Relaxed point defects in SrO (Fm-3m)

Each is one defect in a periodic cell, named by the atoms that it adds and removes. Nearby atoms may have rearranged, and its site needn't be the most stable one. Unless it was free, the lattice is the bulk crystal's, which may come from another functional.

Bi in place of one Sr atom (BiO64Sr63, charge +2, atomic moments summing to 0.8 μB), relaxed in r2SCAN:
128
Lattice="-10.3197 0 10.3197 0 10.3197 10.3197 -10.3197 10.3197 0" pbc="T T T"
Bi 0 0 0
Sr -2.598 2.599 -0.001
Sr -5.16 5.159 -0.001
Sr -7.72 7.72 -0.001
O -10.319 10.319 2.346
Sr -2.599 0.001 2.599
Sr -5.162 2.584 2.585
O -2.569 2.569 2.568
Sr 0 2.599 2.599
Sr -7.734 5.157 2.585
O -5.16 5.159 2.572
Sr -2.585 5.163 2.586
Sr -10.32 7.72 2.599
Sr -5.157 7.733 2.586
O -7.751 7.75 2.569
Sr -7.72 10.32 2.599
O -10.319 7.759 5.142
O -12.88 10.32 5.142
O -7.758 10.319 5.142
O -10.319 12.88 5.142
Sr -5.16 0 5.158
Sr -7.734 2.585 5.156
O -5.159 2.573 5.159
Sr -2.584 2.585 5.161
Sr -10.319 5.16 5.159
O -7.746 5.16 5.159
Sr -5.16 5.16 5.159
O -2.572 5.16 5.16
Sr 0 5.16 5.159
Sr -7.733 7.734 5.162
O -5.159 7.747 5.161
Sr -2.584 7.734 5.156
Sr -10.32 10.32 5.208
Sr -5.16 10.32 5.16
Sr -7.72 0 7.721
Sr -10.32 2.599 7.721
O -7.751 2.57 7.749
Sr -5.157 2.586 7.734
Sr -7.733 5.163 7.734
O -5.159 5.161 7.746
Sr -2.584 5.157 7.735
O -12.897 7.742 7.741
Sr -10.319 7.738 7.738
O -7.741 7.743 7.742
Sr -5.162 7.735 7.735
Sr 0 7.72 7.721
Sr -12.898 10.32 7.738
O -10.315 10.319 7.723
Sr -7.736 10.32 7.738
Sr -2.599 10.32 7.72
O -12.897 12.898 7.741
Sr -10.32 12.901 7.738
O -7.741 12.897 7.742
O -10.318 5.142 7.758
O -2.569 7.751 7.75
O -15.494 10.319 7.757
O -5.141 10.319 7.759
O -10.319 15.496 7.758
O -10.319 2.346 10.319
Sr -7.72 2.598 10.319
O -12.88 5.142 10.32
O -7.759 5.143 10.319
Sr -10.319 5.208 10.319
Sr -5.16 5.162 10.319
Sr -12.898 7.738 10.319
O -10.316 7.724 10.319
Sr -7.736 7.737 10.319
Sr -2.598 7.72 10.319
O -15.495 7.758 10.319
O -5.141 7.761 10.319
O -18.288 10.319 10.32
Sr -15.433 10.32 10.319
O -12.916 10.319 10.32
Sr -10.32 10.32 10.319
O -7.723 10.319 10.319
Sr -5.208 10.32 10.319
O -2.342 10.319 10.319
O -15.495 12.882 10.32
Sr -12.898 12.901 10.319
O -10.316 12.916 10.32
Sr -7.736 12.901 10.319
O -5.141 12.879 10.32
Sr -10.319 15.432 10.319
O -12.88 15.497 10.32
O -7.759 15.496 10.32
O -10.32 18.292 10.32
O -10.319 5.143 12.88
O -12.897 7.742 12.897
Sr -10.32 7.738 12.901
O -7.741 7.743 12.896
O -15.495 10.319 12.881
Sr -12.898 10.32 12.901
O -10.317 10.319 12.915
Sr -7.736 10.32 12.902
O -5.141 10.319 12.878
O -18.07 12.889 12.889
Sr -15.477 12.905 12.906
O -12.897 12.898 12.897
Sr -10.319 12.9 12.901
O -7.741 12.897 12.896
Sr -18.053 15.483 12.905
O -15.479 15.48 12.891
Sr -12.904 15.477 12.905
O -10.319 15.496 12.88
Sr -15.482 18.054 12.904
O -12.888 18.071 12.888
Sr -10.319 10.32 15.431
O -10.319 7.759 15.497
O -12.88 10.319 15.497
O -7.759 10.319 15.496
Sr -18.053 12.904 15.482
O -15.479 12.892 15.481
Sr -12.904 12.905 15.476
O -10.319 12.881 15.497
O -18.066 15.479 15.479
Sr -15.479 15.479 15.479
O -12.891 15.479 15.48
Sr -18.053 18.054 15.475
O -15.479 18.066 15.478
Sr -12.903 18.054 15.481
Sr -15.482 12.904 18.055
O -12.889 12.889 18.069
Sr -18.053 15.477 18.054
O -15.478 15.478 18.066
Sr -12.903 15.482 18.054
O -18.07 18.07 18.069
Sr -15.477 18.053 18.053
O -10.32 10.319 18.291

Bi in place of one Sr atom (BiO27Sr26, charge +3), relaxed in HSE06:
54
Lattice="-7.7398 0 7.7398 0 7.7398 7.7398 -7.7398 7.7398 0" pbc="T T T"
O -7.738 7.74 2.174
Sr -5.148 2.59 2.583
O -2.558 2.56 2.556
Sr -7.737 5.139 2.597
Sr -2.586 5.15 2.583
O -5.176 5.179 2.557
Sr -2.587 2.591 5.145
Sr -5.147 5.15 5.146
O -5.177 2.561 5.173
O -7.736 5.174 5.17
O -2.559 5.179 5.173
O -10.305 7.741 5.17
Sr -7.74 7.738 5.2
O -5.174 7.74 5.171
O -7.737 10.304 5.17
O -7.739 2.179 7.735
Sr -5.137 2.601 7.734
Sr -2.6 5.14 7.733
O -10.305 5.174 7.734
Sr -7.737 5.211 7.736
O -5.173 5.173 7.736
O -13.296 7.738 7.735
Sr -10.265 7.741 7.735
O -7.734 7.742 7.733
Sr -5.203 7.736 7.736
O -2.175 7.741 7.735
O -10.304 10.305 7.735
Sr -7.741 10.272 7.736
O -5.174 10.304 7.734
O -7.737 13.301 7.735
Sr -7.738 2.6 10.337
O -7.737 5.173 10.302
Sr -12.877 7.74 10.337
O -10.304 7.739 10.301
Sr -7.739 7.739 10.265
O -5.173 7.74 10.302
Sr -2.599 7.739 10.336
O -12.916 10.301 10.295
Sr -10.327 10.328 10.326
O -7.737 10.305 10.301
Sr -12.887 12.891 10.326
O -10.298 12.917 10.295
Sr -7.736 5.138 12.875
Sr -10.341 7.74 12.875
Sr -5.137 7.739 12.874
Sr -12.887 10.329 12.884
O -10.298 10.301 12.914
Sr -7.738 10.341 12.874
O -12.916 12.918 12.915
Sr -10.326 12.891 12.885
O -7.738 7.74 13.293
Bi -7.736 7.74 15.473
Sr -10.34 10.34 15.475
Sr -12.878 12.877 15.475

Bi in place of one Sr atom (BiO27Sr26, charge +2, atomic moments summing to 0.8 μB), loosely relaxed in HSE06:
54
Lattice="-7.7398 0 7.7398 0 7.7398 7.7398 -7.7398 7.7398 0" pbc="T T T"
O -7.727 7.741 2.333
Sr -5.146 2.587 2.584
O -2.558 2.567 2.56
Sr -7.735 5.148 2.589
O -5.163 5.177 2.56
Sr -2.574 5.154 2.582
Sr -10.32 7.739 2.587
Sr -5.14 0.003 5.144
Sr -7.731 2.594 5.137
Sr -2.579 2.593 5.146
Sr -5.144 5.149 5.147
O -5.163 2.567 5.169
O -7.729 5.172 5.166
O -2.56 5.176 5.166
O -10.301 7.744 5.165
Sr -7.734 7.74 5.184
O -5.159 7.74 5.162
O -7.731 10.309 5.164
Bi -7.73 0.004 7.733
O -7.727 2.339 7.731
Sr -10.32 2.595 7.733
Sr -12.877 5.153 7.731
O -10.298 5.173 7.732
Sr -7.729 5.194 7.734
O -5.159 5.17 7.735
O -13.118 7.742 7.732
Sr -10.285 7.746 7.735
O -7.732 7.741 7.734
Sr -5.189 7.739 7.734
O -2.313 7.74 7.732
Sr -12.877 10.33 7.736
O -10.3 10.313 7.733
Sr -7.736 10.29 7.733
O -5.161 10.311 7.732
Sr -10.32 12.887 7.733
O -7.729 13.143 7.735
O -7.727 5.174 10.301
Sr -12.876 7.747 10.32
O -10.299 7.741 10.303
Sr -7.733 7.743 10.285
O -5.159 7.736 10.304
Sr -15.468 10.335 10.325
O -12.902 10.309 10.299
Sr -10.32 10.329 10.322
O -7.733 10.31 10.3
Sr -12.881 12.888 10.323
O -10.3 12.912 10.298
Sr -7.732 5.149 12.88
Sr -10.318 7.743 12.878
Sr -12.884 10.332 12.881
O -10.298 10.309 12.906
O -12.903 12.917 12.906
Sr -10.316 12.894 12.881
O -7.729 7.742 13.129

Bi in place of one Sr atom (BiO27Sr26, charge +1), relaxed in HSE06:
54
Lattice="-7.7398 0 7.7398 0 7.7398 7.7398 -7.7398 7.7398 0" pbc="T T T"
O -7.739 7.74 2.447
Sr -5.154 2.585 2.579
O -2.57 2.572 2.566
O -5.166 5.168 2.567
Sr -2.582 5.156 2.58
O -5.165 2.574 5.161
Sr -2.582 2.584 5.151
O -7.739 5.167 5.161
Sr -5.155 5.157 5.151
O -2.572 5.167 5.162
O -10.31 7.74 5.16
Sr -7.737 7.739 5.169
O -5.164 7.741 5.162
O -7.737 10.312 5.161
Bi -7.739 0.005 7.741
O -7.734 2.453 7.737
Sr -5.151 2.585 7.735
O -10.311 5.165 7.735
Sr -7.738 5.173 7.735
O -5.164 5.166 7.735
Sr -2.582 5.154 7.736
O -13.011 7.745 7.737
Sr -10.305 7.739 7.735
O -7.736 7.738 7.732
Sr -5.171 7.74 7.735
O -2.454 7.736 7.737
O -10.311 10.313 7.735
Sr -7.737 10.309 7.735
O -5.163 10.312 7.735
O -7.743 13.008 7.737
Sr -7.737 2.587 10.323
O -7.738 5.164 10.307
Sr -12.891 7.74 10.321
O -10.313 7.74 10.308
Sr -7.738 7.739 10.303
O -5.162 7.741 10.307
Sr -2.586 7.739 10.321
O -12.904 10.313 10.31
Sr -10.321 10.324 10.319
O -7.737 10.314 10.308
Sr -12.894 12.896 10.319
O -10.31 12.907 10.31
Sr -7.738 12.892 10.319
Sr -7.739 5.157 12.891
Sr -10.321 7.739 12.889
Sr -5.154 7.741 12.891
Sr -12.894 10.324 12.891
O -10.31 10.312 12.904
Sr -7.737 10.324 12.889
O -12.906 12.908 12.905
Sr -10.322 12.896 12.891
O -7.738 7.741 12.998
Sr -10.324 10.325 15.475
Sr -12.895 12.895 15.476

Y in place of one Sr atom (O64Sr63Y, charge +1), relaxed in r2SCAN:
128
Lattice="-10.3197 0 10.3197 0 10.3197 10.3197 -10.3197 10.3197 0" pbc="T T T"
Y 0.001 0 0
Sr -2.577 2.577 0
Sr -5.159 5.16 0
Sr -7.743 7.743 0
O -10.319 10.32 2.361
Sr -2.576 0 2.577
Sr -5.158 2.582 2.582
O -2.575 2.576 2.576
Sr 0 2.577 2.577
Sr -7.736 5.162 2.583
O -5.159 5.16 2.576
Sr -2.582 5.158 2.583
Sr -10.32 7.743 2.577
O -7.744 7.744 2.576
Sr -5.161 7.737 2.583
Sr -7.743 10.32 2.577
O -10.319 7.756 5.146
O -12.883 10.319 5.146
O -7.755 10.319 5.146
O -10.32 12.884 5.147
Sr -5.16 0 5.16
Sr -7.737 2.582 5.162
O -5.16 2.575 5.16
Sr -2.582 2.582 5.159
Sr -10.32 5.16 5.16
O -7.744 5.159 5.16
Sr -5.16 5.16 5.16
O -2.575 5.16 5.16
Sr 0 5.16 5.16
Sr -7.736 7.737 5.159
O -5.159 7.745 5.16
Sr -2.582 7.737 5.162
Sr -10.319 10.32 5.175
Sr -5.159 10.32 5.16
Sr -7.743 0 7.744
Sr -10.319 2.577 7.744
O -7.743 2.576 7.744
Sr -5.161 2.582 7.737
Sr -7.737 5.158 7.737
O -5.16 5.16 7.745
Sr -2.582 5.162 7.737
O -12.898 7.741 7.741
Sr -10.319 7.736 7.736
O -7.74 7.741 7.741
Sr -5.157 7.737 7.737
O -2.575 7.744 7.745
Sr 0 7.743 7.744
Sr -12.903 10.32 7.736
O -10.32 10.319 7.727
Sr -7.737 10.32 7.737
Sr -2.576 10.32 7.743
O -12.897 12.899 7.741
Sr -10.319 12.903 7.736
O -7.74 12.899 7.741
O -10.319 5.146 7.756
O -15.493 10.319 7.756
O -5.146 10.319 7.756
O -10.319 15.492 7.756
O -10.32 2.361 10.32
Sr -7.743 2.576 10.32
O -12.883 5.146 10.32
O -7.755 5.146 10.32
Sr -10.319 5.175 10.32
Sr -5.159 5.16 10.32
Sr -12.903 7.736 10.32
O -10.32 7.727 10.32
Sr -7.736 7.736 10.32
Sr -2.576 7.743 10.32
O -15.493 7.755 10.32
O -5.146 7.756 10.32
O -18.278 10.32 10.32
Sr -15.463 10.32 10.32
O -12.911 10.319 10.32
Sr -10.318 10.319 10.319
O -7.726 10.319 10.32
Sr -5.174 10.32 10.32
O -2.36 10.32 10.32
O -15.493 12.884 10.32
Sr -12.903 12.903 10.32
O -10.32 12.913 10.32
Sr -7.736 12.903 10.32
O -5.147 12.884 10.32
O -12.883 15.493 10.32
Sr -10.319 15.464 10.32
O -7.755 15.492 10.32
O -10.319 18.279 10.32
O -10.319 5.146 12.884
O -12.898 7.741 12.899
Sr -10.319 7.736 12.904
O -7.741 7.741 12.899
O -15.493 10.319 12.884
Sr -12.903 10.319 12.903
O -10.32 10.319 12.912
Sr -7.736 10.319 12.903
O -5.146 10.319 12.884
O -18.063 12.895 12.896
Sr -15.481 12.902 12.902
O -12.898 12.898 12.899
Sr -10.319 12.903 12.904
O -7.74 12.899 12.899
Sr -18.056 15.478 12.902
O -15.479 15.479 12.895
Sr -12.901 15.481 12.902
O -10.319 15.493 12.884
Sr -15.478 18.057 12.902
O -12.895 18.064 12.896
O -10.319 7.755 15.493
O -12.883 10.319 15.493
Sr -10.319 10.32 15.464
O -7.755 10.319 15.493
Sr -18.056 12.902 15.478
O -15.479 12.895 15.479
Sr -12.902 12.902 15.482
O -10.319 12.884 15.493
O -18.064 15.479 15.48
Sr -15.479 15.479 15.48
O -12.894 15.479 15.48
Sr -18.056 18.057 15.481
O -15.479 18.064 15.48
Sr -12.901 18.057 15.478
Sr -15.477 12.902 18.057
O -12.894 12.895 18.064
Sr -18.056 15.482 18.057
O -15.479 15.479 18.065
Sr -12.902 15.478 18.057
O -18.063 18.064 18.064
Sr -15.481 18.057 18.057
O -10.32 10.32 18.279

Y in place of one Sr atom (O27Sr26Y, charge +1), relaxed in HSE06:
54
Lattice="-7.7398 0 7.7398 0 7.7398 7.7398 -7.7398 7.7398 0" pbc="T T T"
O -7.737 7.739 2.358
Sr -5.153 2.583 2.581
O -2.572 2.575 2.569
O -5.163 5.166 2.57
Sr -2.581 5.156 2.58
Sr -5.158 0.001 5.157
O -5.164 2.575 5.162
Sr -2.582 2.584 5.15
O -7.737 5.17 5.165
Sr -5.153 5.155 5.152
O -2.573 5.166 5.162
O -10.306 7.74 5.166
Sr -7.738 7.74 5.165
O -5.169 7.739 5.166
O -7.738 10.308 5.165
Y -7.739 0.002 7.737
O -7.736 2.363 7.735
Sr -5.159 2.577 7.736
O -10.307 5.169 7.735
Sr -7.737 5.173 7.735
O -5.169 5.171 7.735
Sr -2.576 5.161 7.736
O -13.117 7.74 7.734
Sr -10.307 7.74 7.735
O -7.738 7.741 7.735
Sr -5.17 7.738 7.736
O -2.359 7.738 7.735
O -10.306 10.307 7.734
Sr -7.739 10.31 7.734
O -5.168 10.308 7.736
O -7.738 13.12 7.735
Sr -7.738 2.576 10.312
O -7.736 5.168 10.304
Sr -12.899 7.741 10.312
O -10.306 7.74 10.304
Sr -7.738 7.738 10.306
O -5.169 7.739 10.304
Sr -2.576 7.74 10.312
O -12.903 10.316 10.31
Sr -10.322 10.324 10.318
O -7.737 10.308 10.303
Sr -12.892 12.895 10.318
O -10.312 12.904 10.31
Sr -7.739 12.901 10.312
Sr -7.738 5.16 12.897
Sr -10.315 7.741 12.897
Sr -12.894 10.324 12.891
O -10.313 10.315 12.899
Sr -7.739 10.317 12.898
O -12.903 12.906 12.899
Sr -10.321 12.896 12.891
O -7.736 7.739 13.112
Sr -10.314 10.316 15.474
Sr -12.899 12.901 15.474

Zr in place of one Sr atom (O27Sr26Zr, charge +2), loosely relaxed in r2SCAN:
54
Lattice="-7.7398 0 7.7398 0 7.7398 7.7398 -7.7398 7.7398 0" pbc="T T T"
O -7.737 7.74 2.179
Sr -2.576 0 2.575
Sr -5.148 2.586 2.588
O -2.562 2.565 2.557
O -5.173 5.174 2.559
Sr -2.585 5.151 2.587
Sr -2.585 2.585 5.145
Sr -5.15 5.151 5.147
Sr -5.16 0.001 5.159
O -5.173 2.566 5.173
O -7.738 5.176 5.171
O -2.565 5.174 5.173
O -10.302 7.737 5.172
Sr -7.737 7.743 5.176
O -5.172 7.739 5.17
O -7.737 10.306 5.168
O -7.734 2.189 7.737
O -10.302 5.174 7.736
Sr -7.733 5.186 7.739
O -5.171 5.174 7.732
Sr -2.575 5.161 7.738
O -13.291 7.741 7.735
Sr -10.295 7.744 7.737
O -7.742 7.739 7.733
Sr -5.189 7.736 7.737
O -2.187 7.737 7.737
Sr -12.899 10.316 7.737
O -10.301 10.305 7.731
Sr -7.74 10.292 7.734
O -5.17 10.306 7.738
O -7.739 13.293 7.736
Sr -7.739 2.577 10.313
O -7.738 5.172 10.303
Sr -12.898 7.741 10.311
O -10.301 7.738 10.301
Sr -7.736 7.738 10.292
O -5.171 7.74 10.302
O -12.913 10.306 10.302
Sr -10.326 10.326 10.318
O -7.736 10.304 10.3
Sr -12.891 12.893 10.317
O -10.304 12.913 10.301
Sr -7.739 12.902 10.313
Sr -7.738 5.163 12.899
Sr -10.312 7.741 12.899
Sr -12.891 10.327 12.888
O -10.305 10.306 12.905
Sr -7.74 10.314 12.902
O -12.913 12.914 12.906
Sr -10.326 12.891 12.886
O -7.736 7.738 13.278
Zr -7.739 7.741 15.471
Sr -10.31 10.315 15.47
Sr -12.901 12.905 15.471

Zr in place of one Sr atom (O27Sr26Zr, charge +2), loosely relaxed in HSE06:
54
Lattice="-7.7398 0 7.7398 0 7.7398 7.7398 -7.7398 7.7398 0" pbc="T T T"
O -7.737 7.739 2.172
Sr -2.571 0.001 2.572
Sr -5.152 2.589 2.583
O -2.565 2.566 2.558
Sr -7.737 5.164 2.572
O -5.172 5.175 2.558
Sr -2.587 5.153 2.582
Sr -2.587 2.588 5.143
Sr -5.152 5.153 5.142
Sr -7.738 2.579 5.16
O -5.173 2.566 5.171
O -7.738 5.177 5.171
O -2.565 5.174 5.169
Sr -12.899 7.738 5.162
O -10.298 7.741 5.172
Sr -7.734 7.739 5.189
O -5.172 7.739 5.17
O -7.74 10.303 5.171
O -7.739 2.177 7.733
O -10.302 5.173 7.737
Sr -7.738 5.2 7.737
O -5.173 5.176 7.732
Sr -2.57 5.167 7.736
O -13.301 7.738 7.735
Sr -10.281 7.738 7.739
O -7.741 7.74 7.729
Sr -5.202 7.742 7.735
O -2.177 7.742 7.735
Sr -12.903 10.312 7.738
O -10.299 10.303 7.731
Sr -7.733 10.279 7.739
O -5.17 10.306 7.737
O -7.735 13.301 7.736
Sr -7.738 2.574 10.31
O -7.739 5.174 10.302
Sr -12.902 7.739 10.311
O -10.302 7.74 10.303
Sr -7.736 7.74 10.272
O -5.17 7.74 10.301
O -12.91 10.305 10.304
Sr -10.324 10.327 10.319
O -7.738 10.305 10.301
Sr -12.891 12.892 10.32
O -10.304 12.913 10.303
Sr -10.314 7.739 12.903
Sr -12.892 10.326 12.892
O -10.304 10.304 12.906
Sr -15.477 12.904 12.903
O -12.912 12.912 12.907
Sr -10.325 12.892 12.891
O -7.737 7.741 13.292
Zr -7.74 7.738 15.476
Sr -10.314 10.317 15.472
Sr -12.899 12.903 15.472

Zr in place of one Sr atom (O27Sr26Zr, charge +1, atomic moments summing to 0.6 μB), relaxed in HSE06:
54
Lattice="-7.7398 0 7.7398 0 7.7398 7.7398 -7.7398 7.7398 0" pbc="T T T"
O -7.736 7.739 2.143
Sr -5.149 2.587 2.575
O -2.566 2.57 2.571
O -5.168 5.171 2.576
Sr -2.584 5.153 2.573
Sr -7.738 2.581 5.17
O -5.17 2.568 5.156
Sr -2.586 2.588 5.155
O -7.736 5.181 5.155
Sr -5.148 5.152 5.159
O -2.564 5.172 5.154
Sr -12.895 7.74 5.168
O -10.295 7.739 5.158
Sr -7.737 7.739 5.23
O -5.179 7.74 5.155
Sr -2.58 7.74 5.171
O -7.736 10.297 5.156
Sr -7.736 12.897 5.17
O -7.742 2.382 7.733
Sr -5.186 2.549 7.735
O -10.302 5.176 7.734
Sr -7.738 5.151 7.733
O -5.176 5.177 7.737
Sr -2.548 5.189 7.733
O -13.093 7.734 7.733
Sr -10.324 7.741 7.736
O -7.735 7.74 7.734
Sr -5.146 7.739 7.731
O -2.377 7.745 7.734
O -10.299 10.303 7.732
Sr -7.739 10.33 7.734
O -5.174 10.303 7.735
O -7.732 13.097 7.734
Sr -7.739 7.74 10.237
Sr -7.737 2.58 10.298
O -7.737 5.182 10.311
Sr -12.895 7.74 10.295
O -10.296 7.739 10.313
O -5.18 7.74 10.31
Sr -2.579 7.74 10.299
O -12.909 10.308 10.313
Sr -10.325 10.327 10.309
O -7.736 10.298 10.311
Sr -12.888 12.891 10.313
O -10.305 12.911 10.312
Sr -7.737 12.897 10.296
Sr -12.89 10.327 12.895
O -10.306 10.309 12.892
O -12.907 12.911 12.896
Sr -10.323 12.892 12.894
O -7.737 7.74 13.323
Zr -7.736 7.74 15.473
Sr -10.289 10.292 15.471
Sr -12.926 12.927 15.475

Sc in place of one Sr atom (O27ScSr26, charge +1), relaxed in r2SCAN:
54
Lattice="-7.7398 0 7.7398 0 7.7398 7.7398 -7.7398 7.7398 0" pbc="T T T"
Sc -0.002 0.007 0.01
O -7.738 7.74 2.251
Sr -5.15 2.585 2.58
O -2.568 2.57 2.566
O -5.166 5.167 2.57
Sr -2.583 5.153 2.581
Sr -2.584 2.588 5.149
O -5.167 2.572 5.163
O -7.737 5.175 5.169
Sr -5.151 5.154 5.153
O -2.569 5.17 5.164
O -10.302 7.741 5.168
Sr -7.739 7.739 5.166
O -5.175 7.74 5.17
O -7.738 10.302 5.168
O -7.736 2.253 7.737
Sr -5.18 2.558 7.734
O -10.303 5.171 7.734
Sr -7.738 5.175 7.735
O -5.175 5.176 7.737
Sr -2.555 5.182 7.735
O -13.21 7.742 7.736
Sr -10.304 7.74 7.735
O -7.735 7.739 7.733
Sr -5.17 7.739 7.736
O -2.254 7.738 7.736
O -10.302 10.303 7.735
Sr -7.739 10.311 7.736
O -5.17 10.304 7.734
O -7.74 13.205 7.736
Sr -7.738 2.56 10.295
O -7.737 5.172 10.298
Sr -12.919 7.739 10.293
O -10.304 7.738 10.299
Sr -7.738 7.74 10.312
O -5.17 7.74 10.298
Sr -2.558 7.739 10.293
O -12.906 10.311 10.305
Sr -10.323 10.325 10.321
O -7.736 10.306 10.3
Sr -12.891 12.894 10.322
O -10.309 12.907 10.306
Sr -7.738 12.922 10.291
Sr -7.736 5.184 12.92
Sr -10.294 7.743 12.919
Sr -5.183 7.739 12.919
Sr -12.892 10.326 12.888
O -10.31 10.314 12.903
Sr -7.74 10.294 12.919
O -12.904 12.907 12.905
Sr -10.323 12.895 12.887
O -7.738 7.739 13.185
Sr -10.295 10.295 15.474
Sr -12.924 12.925 15.477

Sc in place of one Sr atom (O27ScSr26, charge +1), relaxed in HSE06:
54
Lattice="-7.7398 0 7.7398 0 7.7398 7.7398 -7.7398 7.7398 0" pbc="T T T"
O -7.737 7.74 2.247
Sr -5.153 2.585 2.578
O -2.57 2.572 2.568
O -5.165 5.167 2.57
Sr -2.582 5.155 2.579
O -5.165 2.573 5.161
Sr -2.583 2.587 5.151
O -7.736 5.176 5.17
Sr -5.151 5.155 5.152
O -2.57 5.169 5.162
O -10.3 7.743 5.171
Sr -7.74 7.738 5.18
O -5.178 7.739 5.172
O -7.739 10.299 5.172
Sc -7.739 0.008 7.747
O -7.736 2.252 7.736
Sr -5.181 2.556 7.734
O -10.303 5.173 7.735
Sr -7.742 5.188 7.734
O -5.179 5.179 7.738
Sr -2.555 5.182 7.734
O -13.21 7.741 7.736
Sr -10.29 7.738 7.737
O -7.734 7.74 7.734
Sr -5.181 7.741 7.735
O -2.25 7.738 7.735
O -10.301 10.3 7.735
Sr -7.738 10.298 7.738
O -5.173 10.304 7.734
O -7.74 13.209 7.735
Sr -7.737 2.561 10.295
O -7.737 5.175 10.295
Sr -12.919 7.739 10.292
O -10.303 7.739 10.298
Sr -7.74 7.742 10.299
O -5.174 7.739 10.297
Sr -2.559 7.739 10.293
O -12.903 10.312 10.306
Sr -10.321 10.323 10.32
O -7.737 10.304 10.3
Sr -12.893 12.894 10.322
O -10.31 12.905 10.307
Sr -7.737 12.921 10.29
Sr -7.736 5.183 12.918
Sr -10.295 7.742 12.918
Sr -5.184 7.739 12.919
Sr -12.894 10.324 12.889
O -10.311 10.314 12.903
Sr -7.739 10.294 12.918
O -12.903 12.906 12.905
Sr -10.32 12.898 12.891
O -7.739 7.739 13.188
Sr -10.296 10.296 15.475
Sr -12.924 12.924 15.477

Sc in place of one Sr atom (O27ScSr26, atomic moments summing to 0.7 μB), relaxed in HSE06:
54
Lattice="-7.7398 0 7.7398 0 7.7398 7.7398 -7.7398 7.7398 0" pbc="T T T"
O -7.737 7.74 2.227
Sr -5.153 2.584 2.575
O -2.573 2.576 2.577
O -5.162 5.165 2.577
Sr -2.582 5.156 2.574
O -7.738 5.184 5.148
O -10.292 7.739 5.148
O -5.182 7.741 5.148
O -7.736 10.293 5.148
Sr -7.736 2.566 5.188
O -5.162 2.575 5.152
Sr -2.582 2.585 5.157
Sr -5.153 5.155 5.157
O -2.572 5.165 5.151
Sr -12.909 7.741 5.188
Sr -7.737 7.738 5.2
Sr -2.564 7.739 5.188
Sr -7.739 12.912 5.188
Sc -7.737 0.002 7.734
O -7.741 2.523 7.734
Sr -5.188 2.547 7.734
Sr -7.735 5.147 7.733
O -10.305 5.17 7.734
O -5.172 5.174 7.734
Sr -2.545 5.19 7.734
O -12.953 7.735 7.733
Sr -10.331 7.74 7.734
O -7.737 7.741 7.733
Sr -5.142 7.736 7.734
O -2.518 7.743 7.733
O -10.302 10.303 7.734
Sr -7.74 10.335 7.734
O -5.168 10.308 7.734
O -7.733 12.957 7.732
Sr -7.736 2.566 10.279
O -7.738 5.183 10.318
Sr -12.909 7.741 10.279
O -10.292 7.739 10.318
Sr -7.737 7.738 10.268
O -5.181 7.741 10.319
Sr -2.564 7.739 10.28
O -12.902 10.315 10.316
Sr -10.321 10.324 10.311
O -7.735 10.294 10.319
Sr -12.892 12.895 10.311
O -10.312 12.904 10.316
Sr -7.738 12.912 10.279
Sr -12.893 10.323 12.894
O -10.312 10.315 12.891
O -12.901 12.904 12.891
Sr -10.321 12.896 12.894
O -7.736 7.738 13.232
Sr -10.284 10.286 15.474
Sr -12.929 12.932 15.474

Ce in place of one Sr atom (CeO27Sr26, charge +2), loosely relaxed in r2SCAN:
54
Lattice="-7.7398 0 7.7398 0 7.7398 7.7398 -7.7398 7.7398 0" pbc="T T T"
Ce -7.739 7.735 0.003
O -7.742 7.744 2.321
Sr -5.147 2.579 2.576
O -2.563 2.567 2.565
Sr -7.736 5.145 2.589
O -5.166 5.167 2.568
Sr -2.579 5.15 2.586
Sr -5.142 7.738 2.598
Sr -7.741 2.601 5.139
Sr -12.868 7.744 5.135
O -5.171 2.572 5.161
Sr -2.584 2.582 5.151
O -7.74 5.172 5.159
Sr -5.155 5.155 5.154
O -2.571 5.169 5.17
O -10.301 7.736 5.16
Sr -7.734 7.742 5.18
O -5.165 7.74 5.168
O -7.738 10.309 5.17
O -7.737 2.316 7.74
Sr -10.339 2.605 7.736
Sr -5.138 2.603 7.73
Sr -12.873 5.14 7.739
Sr -2.599 5.143 7.74
O -10.306 5.176 7.738
Sr -7.737 5.171 7.726
O -5.169 5.174 7.738
O -13.158 7.74 7.736
Sr -10.292 7.749 7.73
O -7.735 7.728 7.738
Sr -5.179 7.743 7.738
O -2.319 7.741 7.731
O -10.31 10.315 7.735
Sr -7.742 10.285 7.74
O -5.17 10.312 7.728
O -7.737 13.154 7.728
Sr -7.734 2.608 10.341
O -7.733 5.179 10.296
O -10.313 7.735 10.299
O -5.175 7.734 10.306
Sr -2.605 7.738 10.33
Sr -7.746 7.75 10.299
O -12.905 10.306 10.297
Sr -10.319 10.321 10.32
O -7.733 10.317 10.309
Sr -12.887 12.888 10.323
O -10.304 12.908 10.307
Sr -7.743 5.135 12.863
Sr -10.334 7.739 12.868
Sr -12.893 10.327 12.88
O -10.309 10.307 12.906
O -12.913 12.914 12.909
Sr -10.326 12.891 12.891
O -7.732 7.737 13.159
